Relaxed structures: R-3 SbI3(0001) on Fm-3m PbF2(111)

1 cell of SbI3(0001) on 3 of PbF2(111), with [11-20] along [1-21]; the film is strained by −2.9% and −2.9% in the plane and +2.1% along its normal. The learned potential PET-MAD placed the film on the substrate, for up to three pairs of terminations. DFT then relaxed up to 6 Å on each side of the interface, with the rest of the substrate held and the rest of the film rigid, and the same atoms of each slab alone.

The interface (36 F, 18 I, 18 Pb and 6 Sb atoms), relaxed in r2SCAN+rVV10:
78
Lattice="0 7.2183 0 -6.2512 -3.6092 0 0 0 51.84" pbc="T T F"
F -4.169 0.006 6.66
F -0.001 0.006 6.66
F -2.085 3.616 6.66
Pb -4.174 -2.401 7.323
Pb -2.09 1.208 7.323
Pb -0.007 4.817 7.323
F -2.085 -1.197 8.249
F -4.168 2.412 8.249
F -0.001 2.412 8.249
F -4.166 -2.403 9.784
F -6.25 1.206 9.784
F -2.082 1.206 9.784
Pb -2.087 -1.2 10.71
Pb -4.171 2.409 10.71
Pb -0.003 2.409 10.71
F -4.168 0 11.58
F 0 0 11.58
F -2.084 3.609 11.58
F -2.084 -1.203 13.281
F -4.168 2.406 13.281
F 0 2.406 13.281
Pb -4.168 0 14.132
Pb 0 0 14.132
Pb -2.084 3.609 14.132
F -4.168 -2.406 14.983
F -2.084 1.203 14.983
F 0 4.812 14.983
F -4.168 0 16.684
F 0 0 16.684
F -2.084 3.609 16.684
Pb -4.168 -2.406 17.535
Pb -2.084 1.203 17.535
Pb 0 4.812 17.535
F -2.084 -1.203 18.385
F -4.168 2.406 18.385
F 0 2.406 18.385
F -4.168 -2.406 20.087
F -2.084 1.203 20.087
F 0 4.812 20.087
Pb -4.167 2.412 20.949
Pb -0.004 2.404 20.949
Pb -2.079 6.013 20.948
F -4.167 0 21.859
F 0 0 21.868
F -2.083 3.609 21.868
F -4.164 2.421 23.399
F -0.009 2.402 23.399
F -2.069 6.01 23.399
Pb -6.249 -3.607 24.316
Pb -4.165 0.002 24.29
Pb -2.081 3.611 24.317
F -4.166 -2.387 24.927
F -6.233 1.198 24.933
F -2.095 1.195 24.933
I -6.223 -1.177 27.57
I -2.116 -1.184 27.572
I -4.164 2.381 27.569
Sb 0 0.006 29.388
Sb -2.084 3.615 29.36
I -4.172 -2.395 31.192
I -6.247 1.211 31.193
I -2.084 1.203 31.193
I -6.244 -1.196 34.59
I -2.081 -1.185 34.595
I -4.183 2.41 34.594
Sb -4.166 0.008 36.38
Sb -2.084 3.614 36.441
I -2.077 1.217 38.229
I -4.165 4.809 38.229
I -0.009 4.822 38.226
I -4.153 2.43 41.583
I -0.02 2.418 41.583
I -2.075 6.006 41.58
Sb -6.249 -3.599 43.37
Sb -4.162 0.008 43.402
I -2.087 1.238 45.185
I -4.143 4.814 45.187
I -0.021 4.803 45.182

The strained slab of R-3 SbI3(0001) alone (18 I and 6 Sb atoms), relaxed in r2SCAN+rVV10:
24
Lattice="0 7.2183 0 -6.2512 -3.6092 0 0 0 30.72" pbc="T T F"
I -6.232 -1.174 6.585
I -2.108 -1.184 6.585
I -4.162 2.39 6.587
Sb 0.001 0.011 8.4
Sb -2.086 3.622 8.368
I -4.178 -2.374 10.189
I -6.234 1.212 10.19
I -2.1 1.197 10.185
I -6.247 -1.191 13.538
I -2.084 -1.179 13.543
I -4.186 2.416 13.541
Sb -4.169 0.013 15.327
Sb -2.087 3.619 15.389
I -4.168 -2.404 17.176
I -2.08 1.222 17.176
I -0.013 4.828 17.173
I -4.156 2.436 20.531
I -0.023 2.423 20.531
I -2.079 6.012 20.527
Sb -4.165 0.013 22.349
Sb -0.001 0.015 22.318
I -2.09 1.244 24.132
I -4.146 4.819 24.135
I -0.024 4.809 24.129
